Relaxed structures: amorphous Sb28Si20Se47Te5

A learned potential made each cell by melting and quenching, and DFT then relaxed it at 0 K.

A cell of the glass, with its volume free (28 Sb, 47 Se, 20 Si and 5 Te atoms), relaxed in r2SCAN+rVV10:
100
Lattice="14.6852 0 0 0 14.6852 0 0 0 14.6852" pbc="T T T"
Se 9.829 6.607 0.459
Si 0.359 6.451 0.905
Se 2.469 13.413 0.893
Se 0.138 1.717 0.981
Se 2.147 5.017 1.081
Se 13.067 5.471 1.452
Sb 11.784 9.94 1.468
Sb 13.656 12.057 1.608
Sb 10.667 14.57 1.824
Si 1.653 0.374 2.114
Sb 7.705 6.825 2.055
Se 0.957 8.321 2.065
Sb 9.768 11.87 2.153
Si 1.256 3.266 2.252
Sb 6.763 9.935 2.377
Sb 9.822 3.256 2.645
Se 3.106 2.058 2.785
Sb 7.057 4.097 3.109
Sb 4.426 8.756 3.457
Si 13.242 5.203 3.711
Sb 0.868 11.8 3.737
Se 6.36 12.452 3.69
Sb 12.142 0.954 4.129
Se 0.708 14.372 4.104
Se 0.102 3.572 4.204
Si 1.188 7.476 4.221
Se 9.552 1.356 4.434
Se 8.37 9.418 4.373
Te 10.924 4.954 4.608
Se 2.756 5.906 4.648
Se 6.123 1.301 4.943
Sb 3.857 11.426 4.883
Se 13.764 7.007 4.99
Se 11.931 10.204 5.176
Si 7.476 11.309 5.314
Se 7.57 4.674 5.597
Sb 3.919 0.106 5.882
Sb 5.62 7.907 5.935
Sb 1.769 9.35 5.889
Se 12.227 13.839 6.031
Sb 14.104 11.208 6.226
Se 9.084 12.599 6.228
Si 6.77 2.729 6.551
Si 10.48 10.834 6.844
Te 5.731 10.575 7.042
Sb 3.112 7.046 7.136
Se 13.089 2.714 7.465
Se 9.261 9.01 7.504
Se 1.989 3.016 7.739
Se 5.157 3.823 7.814
Se 8.247 1.64 7.893
Se 0.94 14.332 7.85
Sb 13.087 0.244 8.271
Se 4.552 0.136 8.389
Te 9.908 5.268 8.419
Se 2.348 11.337 8.459
Se 11.6 11.469 8.73
Si 3.797 2.237 8.943
Si 0.025 3.295 8.974
Se 14.469 5.484 9.458
Sb 7.109 5.071 9.626
Si 1.277 12.983 9.649
Te 4.621 8.196 9.851
Sb 10.005 9.757 9.908
Si 7.882 2.52 10.003
Si 2.962 9.959 10.188
Se 11.859 7.992 10.368
Sb 2.274 5.287 10.473
Si 10.457 6.203 10.595
Se 9.974 1.805 10.733
Se 14.613 1.913 10.782
Se 6.158 12.021 10.834
Se 14.088 12.671 10.818
Se 1.002 9.139 10.975
Se 6.396 1.26 11.231
Si 4.548 2.627 11.207
Se 2.852 13.592 11.315
Si 4.015 11.561 11.497
Se 5.141 4.776 11.598
Se 8.383 6.808 11.604
Se 11.611 5.006 12.16
Sb 2.304 7.416 12.426
Si 10.386 3.111 12.54
Sb 1.008 3.586 12.525
Sb 10.818 12.733 12.543
Si 6.479 11.64 13.065
Te 3.209 1.988 13.221
Sb 0.628 13.638 13.151
Sb 12.206 10.31 13.286
Se 8.33 3.498 13.519
Se 14.55 7.018 13.467
Se 8.159 10.159 13.489
Si 8.304 5.768 13.705
Se 4.382 10.925 13.669
Se 11.979 2.282 13.907
Sb 0.288 10.932 14.052
Se 7.166 13.459 14.246
Sb 12.417 14.358 14.219
Si 9.064 12.129 14.362
Se 6.275 6.284 14.61

A cell of the glass, with its volume free (28 Sb, 47 Se, 20 Si and 5 Te atoms), relaxed in r2SCAN+rVV10:
100
Lattice="14.6355 0 0 0 14.6355 0 0 0 14.6355" pbc="T T T"
Se 2.923 2.407 0.004
Sb 1.076 7.26 0.059
Se 9.714 10.065 0.322
Sb 12.909 7.92 0.425
Te 8.349 14.128 0.387
Sb 7.3 10.674 1.234
Sb 3.022 12.002 1.267
Se 0.632 4.851 1.441
Sb 12.308 5.346 1.49
Sb 6.778 7.766 1.506
Te 12.208 13.293 1.687
Se 5.615 1.646 1.805
Sb 0.862 10.222 1.857
Si 13.738 0.588 2.036
Se 9.905 6.408 2.346
Si 7.645 0.828 2.392
Sb 4.072 7.262 2.439
Se 1.136 14.605 2.948
Se 9.134 2.452 3.041
Se 11.706 9.528 3.38
Se 12.999 1.968 3.717
Sb 4.623 9.742 3.795
Si 11.218 7.293 3.945
Sb 5.589 5.283 3.955
Sb 7.439 8.947 4.128
Se 12.954 5.887 4.211
Sb 14.291 11.244 4.214
Se 7.47 14.314 4.378
Si 0.082 0.901 4.791
Se 1.616 4.436 4.937
Si 8.648 1.501 5.055
Se 0.089 8.85 5.306
Se 2.057 11.791 5.333
Se 3.788 1.806 5.424
Si 3.854 4.144 5.541
Se 9.377 11.617 5.552
Si 1.616 2.318 5.881
Se 10.172 7.632 5.938
Sb 6.551 6.965 6.047
Sb 11.351 9.941 5.972
Si 4.749 8.839 6.196
Se 13.683 14.133 6.291
Se 10.443 1.113 6.419
Se 7.392 2.808 6.464
Si 1.404 10.085 6.688
Sb 14.631 6.092 6.916
Se 13.379 3.636 7.053
Se 4.67 12.438 7.153
Si 5.894 10.512 7.442
Si 8.166 11.231 7.443
Se 2.889 8.589 7.596
Se 9.986 4.705 7.727
Si 9.263 2.535 7.762
Te 4.342 4.842 7.935
Sb 0.732 13.395 8.215
Sb 0.75 2.4 8.37
Se 0.085 10.894 8.39
Se 8.061 13.33 8.398
Se 5.35 1.144 8.699
Si 12.034 4.648 8.721
Se 9.427 9.777 8.712
Si 5.841 13.558 8.75
Se 12.836 6.731 8.866
Se 11.415 12.377 8.868
Sb 1.788 4.992 9.054
Sb 12.897 14.419 9.492
Sb 7.56 8.232 9.683
Se 5.68 9.986 9.682
Se 8.967 1.643 9.845
Se 12.112 3.442 10.636
Si 4.793 0.687 10.852
Se 8.769 5.324 10.856
Se 5.111 13.069 10.897
Se 2.583 1.238 11.061
Si 9.833 3.336 11.129
Si 11.185 12.008 11.105
Se 3.443 7.114 11.627
Sb 4.707 4.793 11.651
Se 11.562 9.833 11.775
Se 8.994 12.181 11.816
Sb 0.833 6.796 11.895
Sb 2.41 11.058 11.931
Se 12.628 13.551 11.98
Se 7.968 8.458 12.285
Se 6.053 1.793 12.376
Si 2.849 3.064 12.443
Se 0.64 3.785 12.361
Se 0.476 9.42 12.576
Si 9.485 10.131 12.698
Te 12.095 6.066 13.127
Se 9.623 2.895 13.314
Sb 8.835 5.49 13.462
Se 6.132 11.337 13.651
Sb 1.423 13.164 13.742
Te 5.955 5.187 14.121
Sb 3.982 9.925 14.11
Sb 5.644 0.026 14.386
Se 13.747 1.605 14.632
Si 0.769 3.192 14.593
Sb 13.762 11.565 14.587

A cell of the glass, with its volume free (28 Sb, 47 Se, 20 Si and 5 Te atoms), relaxed in r2SCAN+rVV10:
100
Lattice="14.6782 0 0 0 14.6782 0 0 0 14.6782" pbc="T T T"
Si 0.337 5.499 0.089
Si 14.479 8.382 0.351
Sb 13.359 12.542 0.473
Sb 9.763 7.487 0.636
Te 8.516 12.278 0.591
Te 0.998 14.268 0.809
Sb 6.301 14.549 1.037
Sb 11.466 14.609 1.048
Se 13.293 6.583 1.131
Se 4.02 1.247 1.473
Se 1.251 4.037 1.616
Se 0.788 9.874 1.827
Si 3.314 5.015 1.864
Se 7.836 4.766 2.239
Se 11.66 3.814 2.44
Se 3.36 7.199 2.538
Se 8.323 8.649 2.467
Se 6.015 12.702 3.005
Si 9.675 4.277 3.498
Si 7.929 6.673 3.542
Se 4.449 4.019 3.593
Si 0.034 9.764 4.002
Se 13.62 11.797 4.125
Se 2.422 13.473 4.194
Se 13.048 0.697 4.275
Se 13.735 7.752 4.283
Si 11.793 2.594 4.373
Si 4.271 6.16 4.357
Se 9.827 6.202 4.717
Si 4.787 13.443 4.665
Se 9.558 2.402 4.796
Se 1.611 2.506 4.898
Se 6.267 7.055 5.086
Se 2.063 9.754 5.157
Se 10.217 10.987 5.199
Se 4.953 0.916 5.424
Si 2.695 0.694 5.679
Si 14.264 1.927 5.823
Si 2.506 11.83 5.905
Se 12.95 3.766 5.971
Si 12.314 11.494 5.995
Se 2.815 6.331 6.084
Se 8.226 14.149 6.301
Se 4.743 11.888 6.36
Sb 12.311 7.892 6.528
Si 9.643 12.449 6.895
Se 13.499 10.035 7.291
Se 11.77 13.243 7.354
Sb 3.918 4.486 7.581
Se 1.142 12.504 7.574
Si 1.839 0.049 7.785
Se 7.271 2.689 7.842
Se 14.511 1.164 7.949
Se 10.097 5.243 8.115
Sb 4.37 8.457 8.233
Si 8.281 0.613 8.336
Se 13.634 6.499 8.311
Sb 9.644 9.068 8.378
Se 8.473 11.386 8.508
Sb 6.114 6.157 8.624
Se 10.404 1.462 8.721
Si 9.138 3.343 9.043
Se 3.101 0.613 9.517
Si 11.938 5.471 9.47
Sb 2.16 7.852 9.859
Sb 2.391 4.978 9.951
Se 12.785 3.466 10.112
Te 11.751 9.619 10.13
Sb 4.606 12.838 10.13
Se 7.473 14.359 10.172
Sb 5.813 9.9 10.345
Sb 8.016 8.076 10.543
Te 2.149 11.424 10.619
Sb 6.127 2.569 10.925
Sb 5.006 5.296 11.132
Se 8.467 3.776 11.158
Sb 10.635 12.96 11.459
Se 11.459 6.365 11.554
Te 13.703 0.615 11.945
Sb 9.707 10.236 12.033
Si 12.395 4.386 12.189
Sb 4.234 8.483 12.234
Sb 13.361 12.506 12.299
Se 2.761 2.363 12.803
Se 14.621 4.452 12.768
Sb 1.98 14.544 12.831
Sb 6.975 11.103 13.146
Sb 4.686 13.039 13.182
Se 13.266 9.251 13.325
Sb 2.768 10.782 13.277
Se 6.509 2.127 13.555
Se 11.131 3.218 13.617
Se 7.681 7.174 13.734
Sb 9.519 14.419 13.678
Se 1.629 7.289 14.14
Si 4.417 2.55 14.337
Sb 13.229 1.805 14.521
Se 4.531 4.857 14.641
Sb 11.035 10.082 14.625
Sb 5.97 8.888 14.653

A cell of the glass, with its volume free (28 Sb, 47 Se, 20 Si and 5 Te atoms), relaxed in r2SCAN+rVV10:
100
Lattice="14.7208 0 0 0 14.7208 0 0 0 14.7208" pbc="T T T"
Sb 1.999 10.506 0.034
Si 13.111 12.082 0.201
Se 9.131 0.906 0.641
Se 4.941 10.578 0.617
Se 14.314 13.969 0.647
Se 7.53 4.118 0.914
Te 11.487 5.476 0.887
Sb 1.994 7.73 1.012
Se 5.798 7.241 1.077
Sb 8.642 13.072 1.128
Si 4.289 12.597 1.231
Se 0.538 4.139 1.516
Si 7.986 7.87 1.466
Se 3.948 4.125 1.895
Se 5.765 1.054 2.049
Si 7.848 2.164 2.067
Si 13.671 5.687 2.121
Si 5.916 5.244 2.157
Se 14.398 7.868 2.243
Si 6.226 13.476 2.187
Se 12.379 11.414 2.252
Se 8.177 9.904 2.529
Se 2.618 12.536 2.831
Se 8.888 6.584 3.164
Sb 13.651 13.53 3.164
Sb 11.612 0.927 3.314
Si 0.515 3.915 3.813
Sb 2.933 0.869 4.018
Se 8.571 2.752 4.096
Sb 9.769 13.622 4.068
Si 3.96 4.36 4.186
Se 13.179 4.808 4.225
Si 8.982 8.611 4.249
Se 6.207 12.57 4.266
Se 5.855 5.612 4.422
Se 0.505 1.764 4.591
Se 11.206 9.03 4.596
Si 3.954 12.332 4.661
Se 1.995 5.337 4.853
Se 3.914 10.155 5.297
Se 4.384 2.504 5.391
Sb 7.917 0.566 5.542
Se 7.53 8.934 5.993
Sb 11.642 12.803 6.111
Se 3.121 13.922 6.076
Sb 12.264 0.912 6.156
Se 0.289 10.903 6.592
Si 11.384 8.053 6.667
Se 13.524 7.307 6.78
Se 9.969 6.266 6.971
Si 2.483 10.304 7.048
Se 2.148 8.061 7.443
Sb 9.781 1.466 7.525
Se 7.594 12.731 7.574
Si 8.74 8.061 7.773
Si 0.048 8.938 7.777
Te 4.889 5.318 8.141
Se 5.921 1.551 8.198
Se 10.517 9.492 8.21
Se 1.949 2.499 8.294
Sb 10.027 13.416 8.456
Se 3.367 11.527 8.716
Sb 7.047 3.715 9.098
Sb 0.814 13.674 9.062
Sb 5.733 9.877 9.218
Sb 12.905 14.718 9.313
Si 3.144 4.088 9.429
Sb 6.24 13.965 9.437
Se 7.556 7.705 9.612
Se 12.233 4.007 9.809
Si 1.576 1.187 10.141
Sb 12.637 11.215 10.083
Se 1.593 5.566 10.241
Te 14.482 9.135 10.258
Sb 3.461 8.566 10.492
Si 12.987 2.066 10.804
Se 3.657 0.841 11.177
Si 4.159 3.087 11.323
Te 8.273 14.571 11.321
Sb 14.049 13.213 11.513
Se 6.364 3.535 11.594
Sb 10.341 3.898 11.638
Se 0.32 2.156 11.818
Se 11.822 7.38 12.002
Sb 2.828 10.975 11.995
Sb 5.632 10.487 12.094
Sb 10.545 10.807 12.124
Si 2.6 5.801 12.299
Se 4.532 6.982 12.291
Se 11.382 1.608 12.365
Sb 12.533 5.074 13.048
Se 3.131 3.788 13.249
Sb 6.924 13.057 13.277
Te 0.677 6.95 13.397
Se 11.352 12.814 13.588
Se 14.136 10.436 13.747
Sb 5.384 0.686 13.976
Se 8.714 7.832 14.062
Sb 11.233 8.726 14.096
Se 3.256 14.057 14.501

A cell of the glass, with its volume free (28 Sb, 47 Se, 20 Si and 5 Te atoms), relaxed in r2SCAN+rVV10:
100
Lattice="14.5651 0 0 0 14.5651 0 0 0 14.5651" pbc="T T T"
Se 9.189 7.015 0.01
Si 9.557 1.564 0.073
Te 7.491 10.715 0.139
Se 8.092 14.387 0.149
Se 12.791 5.996 0.297
Sb 1.415 7.44 0.929
Sb 13.146 13.639 1.103
Sb 9.415 12.424 1.312
Se 11.152 9.214 1.746
Se 2.198 5.134 1.758
Sb 4.11 6.919 1.806
Si 10.567 1.729 2.18
Se 5.114 2.65 2.246
Se 12.1 3.429 2.219
Si 9.389 7.754 2.167
Se 3.593 10.448 2.183
Sb 7.181 4.224 2.296
Se 4.104 13.998 2.343
Se 14.365 10.569 2.451
Se 11.493 14.402 3.04
Se 7.537 8.617 3.138
Sb 13.709 8.221 3.369
Si 1.768 10.303 3.59
Si 4.085 12.146 3.641
Se 0.566 1.636 3.816
Te 8.765 2.408 3.828
Se 9.975 6.193 3.752
Sb 7.449 14.031 3.781
Si 13.224 2.91 4.114
Sb 5.036 0.958 4.262
Se 1.521 8.266 4.567
Se 14.25 4.886 4.656
Si 8.011 6.966 4.733
Se 6.053 11.881 4.733
Se 6.436 5.396 4.85
Se 2.29 11.97 5.058
Sb 11.627 9.173 5.246
Si 1.226 3.29 5.267
Se 3.372 3.937 5.298
Se 12.178 11.729 5.436
Se 11.9 2.06 5.799
Se 8.839 14.249 6.095
Te 4.636 8.435 6.475
Se 8.538 7.973 6.769
Sb 8.563 11.592 6.917
Sb 8.693 4.042 7.326
Se 0.683 2.635 7.418
Si 12.966 3.151 7.54
Se 12.478 5.4 7.469
Se 12.876 8.905 7.509
Sb 7.318 1.383 7.589
Si 12.35 11.129 7.621
Se 1.428 6.238 7.742
Si 6.54 7.697 7.934
Sb 3.197 4.319 7.954
Si 2.881 7.886 8.239
Se 1.579 9.773 8.25
Se 5.12 12.69 8.356
Sb 6.263 5.143 8.513
Se 13.837 12.453 8.698
Se 10.343 11.336 8.779
Sb 11.089 0.022 8.931
Si 6.988 11.566 9.059
Se 2.22 14.468 9.45
Se 12.503 2.207 9.535
Sb 11.328 6.169 9.674
Si 6.564 9.326 9.664
Se 5.012 2.073 9.919
Sb 9.67 3.765 10.035
Sb 8.556 0.812 10.057
Si 2.561 10.687 10.083
Si 3.608 12.769 10.112
Se 3.734 7.25 10.294
Se 1.571 3.42 10.608
Si 4.446 9.418 10.702
Si 2.988 1.624 10.815
Sb 12.405 12.875 10.913
Se 7.688 12.495 11.054
Sb 7.386 5.137 11.161
Se 13.19 5.138 11.192
Se 8.084 8.496 11.167
Te 0.767 10.41 11.834
Sb 14.56 0.016 11.874
Sb 6.441 2.608 12.152
Sb 9.017 10.614 12.353
Se 12.212 8.59 12.608
Sb 4.285 12.759 12.662
Si 13.541 6.666 12.797
Se 11.001 1.326 12.873
Se 1.293 6.783 12.874
Se 4.665 10.084 12.864
Se 3.029 1.205 13.048
Sb 1.847 3.834 13.21
Sb 1.441 12.584 13.462
Te 5.391 6.693 13.835
Sb 4.632 4.003 13.937
Sb 13.312 1.451 14.046
Se 11.461 12.262 14.218
Se 8.418 3.477 14.346
Si 11.352 7.725 14.531

A cell of the glass, with its volume free (28 Sb, 47 Se, 20 Si and 5 Te atoms), relaxed in r2SCAN+rVV10:
100
Lattice="14.5077 0 0 0 14.5077 0 0 0 14.5077" pbc="T T T"
Se 12.308 5.594 0.136
Se 7.547 10.362 0.217
Te 3.284 1.261 0.278
Se 1.798 6.19 0.333
Sb 10.07 14.486 0.575
Sb 13.958 13.532 0.759
Sb 5.387 5.706 0.929
Sb 4.194 12.659 1.486
Se 7.468 7.082 1.626
Sb 14.048 2.925 1.78
Sb 7.653 0.471 2.203
Si 1.004 5.08 2.188
Si 12.223 5.949 2.421
Sb 0.568 10.01 2.431
Te 12.026 0.071 2.526
Se 5.909 3.414 2.526
Sb 1.352 12.716 2.787
Sb 3.734 7.958 3.107
Sb 5.331 10.377 3.081
Se 12.614 10.62 3.113
Se 11.412 3.936 3.213
Se 14.201 6.716 3.169
Se 10.775 7.349 3.49
Se 2.727 4.653 3.64
Se 0.634 1.571 3.711
Se 8.896 11.198 3.834
Se 4.481 0.422 3.993
Se 8.966 1.826 4.049
Sb 6.814 13.017 4.195
Si 7.257 3.328 4.276
Si 10.329 5.369 4.619
Se 8.058 5.445 4.723
Sb 1.821 9.099 4.893
Si 1.49 3.221 4.962
Si 13.036 11.542 5.148
Se 0.359 12.905 5.187
Sb 3.669 11.344 5.261
Sb 4.962 6.73 5.455
Se 0.009 4.705 5.912
Sb 6.987 8.758 5.944
Si 9.785 11.225 5.883
Si 4.558 1.349 5.988
Se 11.37 12.875 5.959
Se 12.355 1.495 6.16
Se 6.254 2.901 6.334
Sb 10.877 8.9 6.502
Se 2.606 2.344 6.733
Se 13.295 9.856 6.705
Sb 7.641 14.345 6.717
Se 10.956 5.004 6.837
Si 12.801 3.603 6.889
Se 3.601 7.73 7.453
Sb 4.958 10.005 7.528
Te 8.193 11.749 7.764
Te 5.067 14.226 7.872
Te 7.883 6.985 8.116
Se 0.033 14.093 8.257
Si 12.755 1.038 8.363
Se 13.709 6.901 8.551
Se 2.139 4.897 9.016
Se 13.094 3.155 9.142
Sb 9.804 8.885 9.215
Se 10.858 14.456 9.2
Sb 0.701 8.853 9.432
Sb 4.564 4.327 9.826
Sb 5.783 7.017 10.23
Sb 11.737 6.972 10.292
Sb 12.083 11.97 10.266
Se 2.126 11.954 10.379
Si 0.821 13.857 10.4
Se 9.112 4.566 10.592
Se 1.999 1.212 10.833
Si 1.907 5.723 11.112
Se 2.346 7.941 11.281
Se 8.344 11.99 11.303
Sb 13.051 9.313 11.353
Si 10.417 0.383 11.509
Se 5.182 10.98 11.544
Se 8.276 1.157 11.616
Si 7.537 5.803 11.768
Se 13.571 13.453 11.825
Se 14.295 5.248 11.916
Sb 4.179 0.449 12.174
Se 3.488 4.481 12.228
Si 3.493 12.403 12.21
Si 10.376 12.612 12.166
Se 11.619 2.179 12.257
Si 9.468 3.017 12.27
Se 8.772 7.542 12.669
Si 6.835 11.656 12.992
Sb 6.531 3.999 13.392
Se 5.068 7.743 13.46
Se 14.039 8.829 13.694
Si 14.262 6.533 13.815
Sb 0.606 1.482 14.064
Se 6.18 13.506 14.125
Si 7.137 8.192 14.158
Se 2.581 11.598 14.16
Se 10.767 12.023 14.29
Se 8.947 3.682 14.357
